Relaxed surfaces of Na3Si2B6 (P-3m1)

Miller indices refer to the conventional cell with roughly a = 5.0 Å, c = 13.4 Å. A slab's termination, or an adsorbate's site, needn't be the most stable one. Unless it was free, the lattice is the bulk crystal's, which may come from another functional.

A (0001) slab (12 B, 6 Na and 4 Si atoms), relaxed in r2SCAN:
22
Lattice="5.036 0 0 -2.518 4.3613 0 0 0 26.6635" pbc="T T F"
Na 2.518 1.454 7.431
Si 0 2.908 9.022
Na 0 0 9.198
B 2.518 0.436 9.942
B 1.636 1.963 9.942
B 3.4 1.963 9.942
B 1.642 0.948 11.373
B 3.393 0.948 11.373
B 2.518 2.465 11.373
Si 0 0 12.156
Na 0 2.908 12.388
Na 2.518 1.454 14.275
Si 0 0 14.507
B 0 1.897 15.291
B -0.875 3.413 15.291
B 0.875 3.413 15.291
B -0.882 2.398 16.722
B 0.882 2.398 16.722
B 0 3.926 16.722
Na 0 0 17.466
Si 2.518 1.454 17.641
Na 0 2.908 19.233

A (10-10) slab (36 B, 18 Na and 12 Si atoms), relaxed in r2SCAN:
66
Lattice="5.036 0 0 0 13.4284 0 0 0 27.9038" pbc="T T F"
Na 0 2.73 6.805
B 2.518 2.588 7.772
Si 0 13.42 8.171
Na 2.518 5.313 8.31
Na 2.518 11.972 8.444
B 1.649 1.214 8.507
B 3.387 1.214 8.507
Si 2.518 9.021 8.997
B 1.62 2.852 9.245
B 3.416 2.852 9.245
B 0 11.648 9.322
Na 0 7.476 9.696
B 0.892 10.118 9.7
B 4.144 10.118 9.7
B 2.518 1.568 9.994
Si 0 3.922 10.058
Na 0 0.884 10.656
B 0.881 11.478 10.823
B 4.155 11.478 10.823
B 0 10.033 11.263
Na 2.518 4.024 11.582
Na 2.518 9.185 11.801
Si 2.518 12.188 11.779
Si 2.518 1.086 11.948
B 0 3.343 12.147
B 0.877 1.963 12.799
B 4.159 1.963 12.799
Na 0 5.971 13.043
Si 0 9.087 13.211
Na 0 12.437 13.174
B 2.518 11.363 13.623
B 0.883 3.46 13.705
B 4.153 3.46 13.705
B 1.635 9.968 14.199
B 3.401 9.968 14.199
B 0 2.065 14.281
Na 2.518 0.992 14.73
Si 2.518 4.341 14.693
Na 2.518 7.458 14.861
B 1.641 11.465 15.104
B 3.395 11.465 15.104
B 2.518 10.085 15.757
Si 0 12.343 15.956
Si 0 1.24 16.125
Na 0 4.243 16.103
Na 0 9.405 16.322
B 2.518 3.395 16.641
B 1.637 1.95 17.081
B 3.399 1.95 17.081
Na 2.518 12.544 17.248
Si 2.518 9.507 17.845
B 0 11.86 17.91
B 1.626 3.31 18.203
B 3.41 3.31 18.203
Na 2.518 5.953 18.207
B 2.518 1.78 18.581
B 0.898 10.576 18.659
B 4.138 10.576 18.659
Si 0 4.407 18.907
B 0.869 12.215 19.397
B 4.167 12.215 19.397
Na 0 1.456 19.46
Na 0 8.116 19.593
Si 2.518 0.009 19.733
B 0 10.84 20.132
Na 2.518 10.699 21.099

A (10-11) slab (36 B, 18 Na and 12 Si atoms), relaxed in r2SCAN with the first 26 atoms held:
66
Lattice="5.036 0 0 2.518 14.1188 0 0 0 27.1622" pbc="T T F"
Si 2.518 10.306 11.144
Si 2.518 1.855 11.456
Si 5.036 6.875 11.558
Si 2.518 12.543 11.87
Na 2.518 4.894 12.443
Na 5.036 10.08 12.599
B 1.637 7.458 12.741
B 3.399 7.458 12.741
B 2.518 8.974 12.706
Na 5.036 1.239 12.785
B 2.518 0.396 12.97
B 4.161 12.996 13.015
B 5.911 12.996 13.015
B 1.643 8.506 14.147
B 3.393 8.506 14.147
B 2.518 6.986 14.193
Na 5.036 6.143 14.377
B 4.155 14.044 14.421
B 5.917 14.044 14.421
B 5.036 12.528 14.457
Na 2.518 11.422 14.563
Na 2.518 2.489 14.719
Si 5.036 8.959 15.292
Si 5.036 0.508 15.604
Si 2.518 5.528 15.706
Si 5.036 11.195 16.018
Na 5.036 7.245 6.828
Si 2.518 8.503 7.457
Na 2.518 1.886 7.887
Na 2.518 11.461 8.104
Si 5.036 12.927 8.085
B 4.152 9.212 8.482
B 5.92 9.212 8.482
B 5.036 1.414 8.736
B 5.036 10.792 8.743
B 3.406 14.011 8.863
B 6.666 14.011 8.863
B 5.036 8.501 9.909
B 4.159 10.01 10.037
B 5.913 10.01 10.037
Na 2.518 7.492 10.146
B 0.906 1.138 10.204
B 4.13 1.137 10.204
Na 5.037 3.786 10.21
B 2.518 13.785 10.338
Na 5.036 12.833 10.687
Na 2.518 8.669 16.475
B 5.036 7.717 16.825
Na 5.035 3.597 16.953
B 4.13 6.245 16.958
B 5.942 6.245 16.958
Na 5.036 14.01 17.016
B 3.395 11.492 17.125
B 6.677 11.491 17.125
B 2.518 13.001 17.253
B 4.148 7.491 18.299
B 5.924 7.491 18.3
B 5.036 5.969 18.426
B 2.518 10.71 18.419
B 3.402 12.29 18.681
B 6.67 12.29 18.68
Si 2.518 8.574 19.077
Na 5.036 10.041 19.059
Na 2.518 5.497 19.276
Si 5.036 12.999 19.706
Na 5.036 0.138 20.334

A (10-11) slab (36 B, 18 Na and 12 Si atoms), relaxed in r2SCAN with the first 26 atoms held:
66
Lattice="5.036 0 0 2.518 14.1188 0 0 0 27.1622" pbc="T T F"
Si 2.518 10.306 11.144
Si 2.518 1.855 11.456
Si 5.036 6.875 11.558
Si 2.518 12.543 11.87
Na 2.518 4.894 12.443
Na 5.036 10.08 12.599
B 1.637 7.458 12.741
B 3.399 7.458 12.741
B 2.518 8.974 12.706
Na 5.036 1.239 12.785
B 2.518 0.396 12.97
B 4.161 12.996 13.015
B 5.911 12.996 13.015
B 1.643 8.506 14.147
B 3.393 8.506 14.147
B 2.518 6.986 14.193
Na 5.036 6.143 14.377
B 4.155 14.044 14.421
B 5.917 14.044 14.421
B 5.036 12.528 14.457
Na 2.518 11.422 14.563
Na 2.518 2.489 14.719
Si 5.036 8.959 15.292
Si 5.036 0.508 15.604
Si 2.518 5.528 15.706
Si 5.036 11.195 16.018
Na 5.036 7.309 6.749
Si 2.518 8.508 7.447
Na 2.518 1.879 7.888
Na 2.518 11.458 8.104
Si 5.036 12.921 8.084
B 4.152 9.208 8.484
B 5.92 9.208 8.484
B 5.036 1.415 8.733
B 5.036 10.786 8.739
B 3.404 14.009 8.865
B 6.668 14.009 8.865
B 5.036 8.499 9.909
B 4.16 10.009 10.039
B 5.912 10.009 10.039
Na 2.518 7.49 10.138
B 0.905 1.137 10.204
B 4.131 1.137 10.203
Na 5.036 3.782 10.209
B 2.518 13.782 10.337
Na 5.036 12.827 10.686
Na 2.518 8.675 16.476
B 5.036 7.72 16.825
Na 5.036 3.601 16.954
B 4.131 6.246 16.959
B 5.941 6.246 16.959
Na 5.036 14.012 17.024
B 3.394 11.493 17.123
B 6.678 11.493 17.123
B 2.518 13.003 17.253
B 4.15 7.493 18.297
B 5.922 7.493 18.297
B 5.036 5.968 18.43
B 2.518 10.716 18.423
B 3.402 12.294 18.678
B 6.67 12.294 18.678
Si 2.518 8.581 19.078
Na 5.036 10.044 19.058
Na 2.518 5.504 19.274
Si 5.036 12.994 19.715
Na 5.036 0.073 20.413

A (20-21) slab (60 B, 30 Na and 20 Si atoms), relaxed in r2SCAN with the first 48 atoms held:
110
Lattice="5.036 0 0 2.518 27.2085 0 0 0 27.3578" pbc="T T F"
Na 5.036 6.944 11.295
Si 5.036 25.349 11.338
Si 2.518 0.461 11.715
Na 2.518 18.867 11.758
B 1.637 16.288 11.855
B 3.399 16.288 11.855
B 2.518 14.795 12.121
Na 2.518 3.384 12.189
Si 2.518 22.021 12.27
B 4.161 10.772 12.428
B 5.911 10.772 12.428
Na 5.036 13.718 12.395
B 5.036 2.579 12.501
B 5.036 9.278 12.705
B 0.875 1.084 12.777
B 4.161 1.084 12.777
Na 2.518 25.347 12.811
Si 5.036 17.044 12.935
Na 2.518 8.473 13.016
B 5.036 24.27 13.085
Na 5.036 20.198 13.447
B 4.155 22.777 13.351
B 5.917 22.777 13.351
Si 2.518 11.395 13.49
Na 5.036 4.913 13.911
Si 2.518 13.716 13.867
B 0.881 2.334 14.007
B 4.155 2.334 14.007
B 5.036 0.841 14.273
Na 2.518 16.638 14.342
Si 5.036 8.067 14.423
Na 5.036 26.972 14.547
B 4.161 24.027 14.581
B 5.911 24.027 14.581
B 5.036 15.833 14.653
B 4.161 14.339 14.929
B 5.911 14.339 14.929
B 5.036 22.533 14.857
Na 5.036 11.394 14.963
Si 2.518 3.091 15.087
B 2.518 10.316 15.237
Na 2.518 21.728 15.168
B 1.637 8.824 15.503
B 3.399 8.824 15.503
Na 2.518 6.244 15.6
Si 2.518 24.65 15.643
Si 2.518 26.971 16.02
Na 5.036 18.168 16.063
Na 2.517 22.494 6.691
Na 5.037 3.065 7.112
Si 5.037 0.1 7.89
Si 5.036 22.985 7.911
B 2.519 2.765 8.038
Na 5.036 25.911 8.186
B 1.636 1.284 8.45
B 3.402 1.284 8.451
B 6.665 23.75 8.921
B 3.406 23.75 8.922
B 2.518 25.346 8.876
Na 2.519 5.418 9.182
Na 5.036 16.374 9.338
B 3.416 2.749 9.537
B 1.623 2.751 9.536
Si 5.037 13.505 9.806
B 2.519 1.331 9.95
Na 2.519 11.849 10.188
Si 2.518 8.648 10.27
B 3.398 24.826 10.3
B 6.674 24.826 10.3
B 2.518 16.101 10.404
B 2.517 23.33 10.445
Na 5.037 0.443 10.495
Si 5.037 3.577 10.582
B 1.581 14.703 10.675
B 3.456 14.703 10.676
Na 5.036 22.394 10.741
B 5.036 11.247 11.027
B 4.16 9.611 11.102
B 5.913 9.611 11.102
B 5.035 13.864 16.331
B 4.159 15.5 16.256
B 5.912 15.5 16.256
Na 5.036 2.717 16.616
B 1.58 10.408 16.682
B 3.455 10.408 16.683
Si 5.035 21.534 16.776
B 2.519 1.781 16.913
Na 5.035 24.668 16.863
B 2.518 9.01 16.953
B 1.638 0.285 17.058
B 3.398 0.286 17.057
Si 2.518 16.464 17.088
Na 2.517 13.263 17.17
B 2.517 23.781 17.408
Si 5.035 11.607 17.551
B 3.413 22.36 17.822
B 6.656 22.363 17.821
Na 5.036 8.737 18.02
Na 2.517 19.694 18.176
B 1.63 1.361 18.436
B 3.407 1.361 18.437
B 5.036 26.974 18.481
B 3.4 23.827 18.908
B 6.67 23.827 18.906
Na 2.518 26.409 19.172
B 2.517 22.346 19.32
Si 5.036 2.126 19.446
Si 5.035 25.011 19.468
Na 5.035 22.046 20.246
Na 2.519 2.617 20.667

A (20-21) slab (60 B, 30 Na and 20 Si atoms), relaxed in r2SCAN with the first 48 atoms held:
110
Lattice="5.036 0 0 2.518 27.2085 0 0 0 27.3578" pbc="T T F"
Na 5.036 6.944 11.295
Si 5.036 25.349 11.338
Si 2.518 0.461 11.715
Na 2.518 18.867 11.758
B 1.637 16.288 11.855
B 3.399 16.288 11.855
B 2.518 14.795 12.121
Na 2.518 3.384 12.189
Si 2.518 22.021 12.27
B 4.161 10.772 12.428
B 5.911 10.772 12.428
Na 5.036 13.718 12.395
B 5.036 2.579 12.501
B 5.036 9.278 12.705
B 0.875 1.084 12.777
B 4.161 1.084 12.777
Na 2.518 25.347 12.811
Si 5.036 17.044 12.935
Na 2.518 8.473 13.016
B 5.036 24.27 13.085
Na 5.036 20.198 13.447
B 4.155 22.777 13.351
B 5.917 22.777 13.351
Si 2.518 11.395 13.49
Na 5.036 4.913 13.911
Si 2.518 13.716 13.867
B 0.881 2.334 14.007
B 4.155 2.334 14.007
B 5.036 0.841 14.273
Na 2.518 16.638 14.342
Si 5.036 8.067 14.423
Na 5.036 26.972 14.547
B 4.161 24.027 14.581
B 5.911 24.027 14.581
B 5.036 15.833 14.653
B 4.161 14.339 14.929
B 5.911 14.339 14.929
B 5.036 22.533 14.857
Na 5.036 11.394 14.963
Si 2.518 3.091 15.087
B 2.518 10.316 15.237
Na 2.518 21.728 15.168
B 1.637 8.824 15.503
B 3.399 8.824 15.503
Na 2.518 6.244 15.6
Si 2.518 24.65 15.643
Si 2.518 26.971 16.02
Na 5.036 18.168 16.063
Na 5.036 3.039 7.105
Na 2.518 21.773 7.268
Si 5.036 0.085 7.891
B 2.518 2.749 8.039
Si 5.036 22.915 7.97
Na 5.036 25.871 8.109
B 1.636 1.268 8.451
B 3.401 1.268 8.451
B 3.406 23.756 8.918
B 6.666 23.756 8.918
B 2.518 25.343 8.873
Na 2.518 5.41 9.196
B 1.618 2.738 9.533
B 3.418 2.738 9.533
Na 5.036 16.693 9.451
Si 5.036 13.701 9.801
B 2.518 1.319 9.945
Si 2.518 8.644 10.262
Na 2.518 11.962 10.266
B 3.395 24.831 10.3
B 6.677 24.831 10.3
B 2.518 16.301 10.358
B 2.518 23.324 10.438
Na 5.036 0.437 10.494
Si 5.036 3.575 10.579
B 1.612 14.843 10.652
B 3.424 14.843 10.652
Na 5.036 22.386 10.777
B 5.036 11.192 11.015
B 4.155 9.601 11.106
B 5.917 9.601 11.106
B 5.036 13.919 16.343
B 4.155 15.511 16.251
B 5.917 15.511 16.251
Na 5.036 2.725 16.581
B 1.612 10.268 16.706
B 3.424 10.268 16.706
Si 5.036 21.537 16.779
B 2.518 1.787 16.919
Na 5.036 24.674 16.863
B 2.518 8.81 17
B 1.641 0.28 17.058
B 3.395 0.28 17.058
Na 2.518 13.149 17.091
Si 2.518 16.468 17.095
B 2.518 23.792 17.412
Si 5.036 11.411 17.557
B 3.418 22.373 17.825
B 6.654 22.373 17.825
Na 5.036 8.418 17.907
Na 2.518 19.702 18.161
B 1.63 1.355 18.44
B 3.406 1.355 18.44
B 5.036 26.977 18.485
B 3.4 23.843 18.906
B 6.671 23.843 18.906
Na 2.518 26.448 19.249
B 2.518 22.363 19.319
Si 5.036 2.197 19.388
Si 5.036 25.026 19.467
Na 2.518 3.339 20.089
Na 5.036 22.072 20.252

A (10-12) slab (36 B, 18 Na and 12 Si atoms), relaxed in r2SCAN with the first 28 atoms held:
66
Lattice="5.036 0 0 0 16.0126 0 0 0 28.0511" pbc="T T F"
B 2.518 11.563 11.674
B 1.637 13.036 12.033
B 3.399 13.036 12.033
B 1.637 4.735 12.361
B 3.399 4.735 12.361
B 2.518 6.208 12.72
Si 2.518 9.871 12.837
Na 0 7.304 12.903
Na 2.518 15.435 12.984
Si 0 13.293 13.326
Na 0 3.041 13.601
B 2.518 3.903 13.641
B 1.643 5.382 13.991
B 3.393 5.382 13.991
B 0.875 10.013 14.06
B 4.161 10.013 14.06
B 0 11.492 14.41
Na 2.518 12.354 14.45
Si 2.518 2.102 14.725
Na 2.518 8.091 15.148
Na 0 15.973 15.067
Si 0 5.524 15.214
B 0 9.187 15.332
B 0.881 10.66 15.69
B 4.155 10.66 15.69
B 0.881 2.359 16.018
B 4.155 2.359 16.018
B 0 3.832 16.377
Na 0 9.494 6.764
Si 2.518 7.866 7.549
B 0.873 7.646 8.744
B 4.163 7.646 8.744
Si 0 11.433 9.206
B 0 9.084 9.449
Na 2.518 9.988 9.435
Na 2.518 5.636 9.699
B 0 6.569 9.929
Na 0 14.419 9.993
B 1.61 12.244 10.375
B 3.426 12.244 10.375
B 0.876 7.946 10.479
B 4.16 7.946 10.479
B 2.518 13.706 10.679
Si 0 4.65 11.021
Na 2.518 2.529 11.054
Si 2.518 7.927 11.642
Na 0 10.6 11.757
Na 2.518 4.796 16.294
Si 0 7.469 16.409
Si 2.518 10.745 17.03
Na 0 12.866 16.997
B 0 1.689 17.372
B 1.642 7.449 17.572
B 3.394 7.449 17.572
B 0.908 3.151 17.676
B 4.128 3.151 17.676
Na 2.518 0.977 18.058
B 2.518 8.826 18.122
Na 0 9.759 18.353
Na 0 5.407 18.617
B 2.518 6.311 18.602
Si 2.518 3.962 18.845
B 1.645 7.75 19.307
B 3.391 7.75 19.307
Si 0 7.529 20.502
Na 2.518 5.902 21.287

A (01-11) slab (36 B, 18 Na and 12 Si atoms), relaxed in r2SCAN:
66
Lattice="5.036 0 0 -2.518 14.1188 0 0 0 26.5924" pbc="T T F"
Na 2.518 0.159 7.441
Na 0 3.402 7.393
B 0 11.191 7.829
Si 2.518 8.841 8.06
Na 2.518 5.831 8.254
B 2.518 3.251 8.444
B -0.97 10.06 8.53
B 0.97 10.06 8.53
Si 0 0.946 8.748
B -0.908 11.828 9.05
B 0.908 11.828 9.05
B 1.643 2.026 9.35
B 3.392 2.026 9.35
Na 0 7.737 9.4
Si 2.518 12.892 9.611
B 1.624 3.712 9.862
B 3.412 3.712 9.862
B 0 10.574 9.882
Si 0 4.838 10.458
Na 2.518 10.034 10.689
B 2.518 2.537 10.803
Na 0 13.715 10.874
Na 0 1.747 11.555
B 2.518 12.806 11.663
Na 2.518 5.274 11.819
Si 0 10.469 12.014
B 0 4.695 12.548
B -1.63 11.631 12.605
B 1.63 11.631 12.605
Na 0 7.424 12.682
Si 2.518 2.448 12.877
B -1.644 13.313 13.093
B 1.645 13.313 13.093
B 0.873 3.5 13.499
B 4.162 3.5 13.499
Si 2.518 0.246 13.715
Na 2.518 9.39 13.911
B -0.888 5.182 13.987
B 0.888 5.182 13.987
B 2.518 12.118 14.045
Si 2.518 6.344 14.578
Na 0 11.539 14.774
B 0 4.007 14.929
Na 0 0.948 15.037
Na 2.518 3.099 15.718
B 2.518 0.157 15.789
Na 0 6.779 15.903
Si 2.518 11.975 16.134
B 2.518 6.239 16.711
B -0.894 13.101 16.731
B 0.894 13.101 16.731
Si 0 3.921 16.981
B 1.644 0.669 17.242
B 3.393 0.669 17.242
Na 2.518 9.076 17.192
B 1.61 4.985 17.542
B 3.426 4.985 17.542
Si 0 1.748 17.844
B 1.548 6.753 18.062
B 3.488 6.753 18.062
B 0 13.562 18.148
Na 0 10.983 18.338
Si 0 7.972 18.532
B 2.518 5.622 18.764
Na 2.518 2.535 19.151
Na 2.518 13.412 19.2
